Relaxed structures: BaSr15

One point defect at a time was put into BaSr15: Sr vacancy (site 5 of 7); Sr vacancy (site 6 of 7); Ba interstitial. The perfect cell has 32 atoms. Its lattice was held, and the atoms relaxed.

A neutral Sr vacancy (site 5 of 7) in BaSr15 (P4/mmm), 32-atom cell, relaxed in r2SCAN:
{"group": "I4mm", "cell": {"a": 8.707, "c": 48.417}, "sites": [["Ba", "4b", 0, 0.5, 0.4984], ["Sr", "2a", 0, 0, 0.1267], ["Sr", "2a", 0, 0, 0.25], ["Sr", "2a", 0, 0, 0.4999], ["Sr", "2a", 0, 0, 0.6262], ["Sr", "2a", 0, 0, 0.7512], ["Sr", "2a", 0, 0, 0.8736], ["Sr", "2a", 0, 0, 0.9989], ["Sr", "4b", 0, 0.5, 0.1262], ["Sr", "4b", 0, 0.5, 0.2514], ["Sr", "4b", 0, 0.5, 0.3737], ["Sr", "8c", 0.249, 0.249, 0.3131], ["Sr", "8c", 0.249, 0.249, 0.4343], ["Sr", "8c", 0.2493, 0.2493, 0.6887], ["Sr", "8c", 0.2495, 0.2495, 0.0639]]}

A neutral Sr vacancy (site 5 of 7) in BaSr15 (P4/mmm), 32-atom cell, relaxed in PBEsol:
{"group": "I4mm", "cell": {"a": 8.441, "c": 47.08}, "sites": [["Ba", "4b", 0, 0.5, 0.4985], ["Sr", "2a", 0, 0, 0.1265], ["Sr", "2a", 0, 0, 0.2502], ["Sr", "2a", 0, 0, 0.4997], ["Sr", "2a", 0, 0, 0.626], ["Sr", "2a", 0, 0, 0.7514], ["Sr", "2a", 0, 0, 0.8738], ["Sr", "2a", 0, 0, 0.9986], ["Sr", "4b", 0, 0.5, 0.126], ["Sr", "4b", 0, 0.5, 0.2515], ["Sr", "4b", 0, 0.5, 0.3739], ["Sr", "8c", 0.2485, 0.2485, 0.3135], ["Sr", "8c", 0.2486, 0.2486, 0.4344], ["Sr", "8c", 0.2494, 0.2494, 0.6886], ["Sr", "8c", 0.2495, 0.2495, 0.0635]]}

A neutral Sr vacancy (site 6 of 7) in BaSr15 (P4/mmm), 32-atom cell, relaxed in r2SCAN:
31
Lattice="6.1569 6.1569 0 6.1569 -6.1569 0 0 6.1569 -24.2086" pbc="T T T"
Sr 3.174 9.235 -24.19
Sr 9.14 9.235 -24.19
Ba 6.157 0.102 -24.106
Ba 6.157 6.055 -24.106
Sr 3.078 6.157 -21.091
Sr 9.235 6.157 -21.091
Sr 6.157 9.235 -21.089
Sr 6.157 0.017 -18.157
Sr 6.157 6.14 -18.157
Sr 3.087 3.078 -18.145
Sr 9.226 3.078 -18.145
Sr 3.078 6.157 -15.168
Sr 9.235 6.157 -15.168
Sr 6.157 9.235 -15.16
Sr 6.157 3.078 -15.101
Sr 6.157 -0.007 -12.13
Sr 3.07 3.078 -12.129
Sr 9.243 3.078 -12.129
Sr 6.157 6.163 -12.13
Sr 6.157 -3.078 -9.095
Sr 3.078 0 -9.108
Sr 9.235 0 -9.108
Sr 6.157 3.078 -9.118
Sr 6.157 0.002 -6.087
Sr 3.087 3.078 -6.094
Sr 9.227 3.078 -6.094
Sr 6.157 6.155 -6.087
Sr 6.157 -3.078 -3.103
Sr 3.078 0 -3.052
Sr 9.235 0 -3.052
Sr 6.157 3.078 -3.073

A neutral Sr vacancy (site 6 of 7) in BaSr15 (P4/mmm), 32-atom cell, relaxed in PBEsol:
31
Lattice="5.969 5.969 0 5.969 -5.969 0 0 5.969 -23.5402" pbc="T T T"
Sr 3.036 8.954 -23.501
Sr 8.902 8.954 -23.501
Ba 5.969 0.07 -23.446
Ba 5.969 5.899 -23.446
Sr 2.985 5.969 -20.527
Sr 8.954 5.969 -20.527
Sr 5.969 8.954 -20.522
Sr 5.969 0.022 -17.673
Sr 2.998 2.985 -17.663
Sr 8.94 2.985 -17.663
Sr 5.969 5.947 -17.673
Sr 2.985 5.969 -14.754
Sr 8.954 5.969 -14.754
Sr 5.969 8.954 -14.75
Sr 5.969 2.985 -14.695
Sr 5.969 -0.006 -11.798
Sr 2.979 2.985 -11.794
Sr 8.959 2.985 -11.794
Sr 5.969 5.975 -11.798
Sr 2.985 0 -8.852
Sr 8.954 0 -8.852
Sr 5.969 2.985 -8.861
Sr 5.969 -2.985 -8.844
Sr 5.969 0 -5.909
Sr 2.993 2.985 -5.915
Sr 8.945 2.985 -5.915
Sr 5.969 5.969 -5.909
Sr 5.969 -2.985 -2.997
Sr 2.985 0 -2.951
Sr 8.954 0 -2.951
Sr 5.969 2.985 -2.964

A neutral Ba interstitial in BaSr15 (P4/mmm), 32-atom cell, relaxed in r2SCAN:
{"group": "C2/m", "cell": {"a": 12.314, "b": 12.314, "c": 24.979, "beta": 104.27}, "sites": [["Ba", "2a", 0, 0, 0], ["Ba", "4i", 0.0591, 0.5, 0.9491], ["Sr", "4e", 0.25, 0.25, 0], ["Sr", "4h", 0, 0.2514, 0.5], ["Sr", "4i", 0.0672, 0.5, 0.6243], ["Sr", "4i", 0.0678, 0, 0.6187], ["Sr", "4i", 0.112, 0, 0.2623], ["Sr", "4i", 0.1163, 0.5, 0.2523], ["Sr", "4i", 0.1986, 0, 0.873], ["Sr", "4i", 0.213, 0.5, 0.8478], ["Sr", "4i", 0.2484, 0.5, 0.5015], ["Sr", "8j", 0.0589, 0.243, 0.1339], ["Sr", "8j", 0.1301, 0.2442, 0.7423], ["Sr", "8j", 0.1842, 0.2521, 0.3789]]}

A neutral Ba interstitial in BaSr15 (P4/mmm), 32-atom cell, relaxed in PBEsol:
{"group": "C2/m", "cell": {"a": 11.938, "b": 11.938, "c": 24.285, "beta": 104.23}, "sites": [["Ba", "2a", 0, 0, 0], ["Ba", "4i", 0.0576, 0.5, 0.949], ["Sr", "4e", 0.25, 0.25, 0], ["Sr", "4h", 0, 0.2511, 0.5], ["Sr", "4i", 0.0669, 0.5, 0.6235], ["Sr", "4i", 0.0678, 0, 0.619], ["Sr", "4i", 0.1121, 0, 0.262], ["Sr", "4i", 0.1159, 0.5, 0.253], ["Sr", "4i", 0.2005, 0, 0.8732], ["Sr", "4i", 0.213, 0.5, 0.8485], ["Sr", "4i", 0.2487, 0.5, 0.5012], ["Sr", "8j", 0.0576, 0.2427, 0.134], ["Sr", "8j", 0.1306, 0.2448, 0.742], ["Sr", "8j", 0.1841, 0.2519, 0.3791]]}
